Relaxed surfaces of OsSi (P213)

Miller indices refer to the conventional cell with roughly a = 4.7 Å. A slab's termination, or an adsorbate's site, needn't be the most stable one. Unless it was free, the lattice is the bulk crystal's, which may come from another functional.

A (110) slab (16 Os and 16 Si atoms), relaxed in r2SCAN:
32
Lattice="4.7582 0 0 0 6.7291 0 0 0 27.307" pbc="T T F"
Si 1.706 1.773 7.251
Si 0.725 5.847 7.827
Os 4.134 1.098 7.87
Os 3.037 5.361 8.646
Os 0.703 3.596 8.661
Si 3.132 3.014 9.1
Os 1.767 1.025 9.556
Si 4.006 0.274 10.065
Si 1.575 5.123 10.496
Os 4.099 4.269 11.091
Si 0.774 2.394 11.184
Os 0.594 0.045 12.004
Os 2.983 1.732 12.029
Os 1.74 4.241 12.781
Si 3.141 6.159 12.786
Si 3.965 3.428 13.373
Si 1.586 1.619 13.934
Os 4.119 0.806 14.526
Si 0.762 5.617 14.521
Os 0.604 3.314 15.279
Os 2.973 5.002 15.303
Si 3.153 2.653 16.123
Os 1.72 0.778 16.216
Si 3.954 6.653 16.811
Si 1.627 4.773 17.242
Os 4.146 4.022 17.751
Si 0.753 2.033 18.207
Os 3.082 1.45 18.646
Os 0.658 6.415 18.661
Os 1.754 3.949 19.437
Si 3.104 5.929 19.48
Si 4.085 3.274 20.056

A (210) slab (20 Os and 20 Si atoms), relaxed in r2SCAN:
40
Lattice="4.7582 0 0 0 10.6396 0 0 0 23.5916" pbc="T T F"
Si 0.7 8.547 7.278
Os 1.777 3.315 7.418
Si 1.651 0.834 7.474
Si 4.06 2.397 7.465
Os 0.675 6.118 7.585
Si 3.097 5.374 7.695
Os 3.054 7.856 7.871
Os 4.184 10.504 7.87
Si 0.787 4.348 9.344
Os 1.768 9.948 9.432
Os 0.632 1.919 9.492
Si 1.599 7.089 9.597
Si 3.977 8.984 9.716
Os 4.066 6.156 9.945
Si 3.172 1.108 9.981
Os 2.974 3.492 9.994
Si 0.778 0.047 11.5
Os 1.714 5.606 11.505
Os 0.594 8.258 11.493
Si 1.571 2.808 11.763
Si 3.951 4.64 11.828
Os 4.093 1.842 12.086
Si 3.157 7.401 12.092
Os 2.973 9.83 12.099
Os 1.687 1.291 13.647
Os 0.595 3.956 13.597
Si 0.793 6.34 13.61
Si 1.598 9.104 13.876
Si 3.978 0.358 13.994
Os 3.011 5.529 14.1
Si 3.167 3.099 14.247
Os 4.147 8.14 14.159
Os 1.805 7.584 15.722
Os 0.675 10.231 15.721
Si 0.718 2.074 15.897
Os 3.054 1.33 16.006
Si 1.681 5.05 16.126
Si 4.03 6.614 16.118
Os 4.156 4.132 16.174
Si 3.079 9.54 16.313

A (221) slab (28 Os and 28 Si atoms), relaxed in r2SCAN with the first 21 atoms held:
56
Lattice="6.7291 0 0 3.3645 10.0936 0 0 0 25.1461" pbc="T T F"
Si 1.682 3.94 10.547
Os 5.047 0.27 10.763
Si 4.471 2.981 10.819
Si 6.729 6.36 10.84
Os 5.878 8.979 11.155
Os 6.729 2.52 11.537
Si 0.576 0.177 11.612
Os 2.534 6.175 11.948
Si 8.411 8.426 12.134
Os 5.047 4.756 12.349
Si 3.365 0.753 12.426
Si 4.471 7.467 12.405
Os 2.513 3.371 12.741
Os 6.729 7.006 13.123
Si 7.305 4.663 13.198
Os 5.898 0.567 13.534
Si 5.047 2.819 13.72
Os 5.047 9.242 13.935
Si 1.107 1.859 13.991
Si 3.365 5.239 14.012
Os 9.242 7.857 14.327
Os 5.9 2.817 7.418
Si 5.118 5.137 7.517
Si 7.899 4.062 7.683
Os 1.598 1.517 7.79
Si 3.309 7.622 7.809
Si 3.957 1.313 7.892
Os 9.281 10.067 8.108
Os 3.399 3.666 8.543
Si 5.002 9.469 8.737
Os 5.696 7.193 8.803
Os 8.41 5.992 9.131
Si 7.748 8.497 9.061
Si 6.639 1.835 9.353
Os 5.943 4.481 9.665
Si 3.925 5.757 9.953
Os 3.339 8.182 10.131
Os 2.579 1.671 10.331
Os 3.366 1.403 14.705
Si 7.334 9.185 14.756
Os 5.911 4.992 15.041
Si 5.089 7.256 15.174
Os 1.657 3.567 15.639
Si 3.352 9.732 15.566
Si 7.906 6.113 15.771
Os 5.806 2.307 16.037
Os 3.459 5.927 16.273
Si 3.932 3.625 16.406
Os 5.913 9.484 16.706
Si 1.539 1.574 16.894
Os 8.289 8.204 16.857
Si 4.526 0.581 17.127
Os 6.044 6.777 17.217
Si 6.615 4.313 17.25
Os 6.709 0.013 17.784
Si 3.965 7.853 17.806
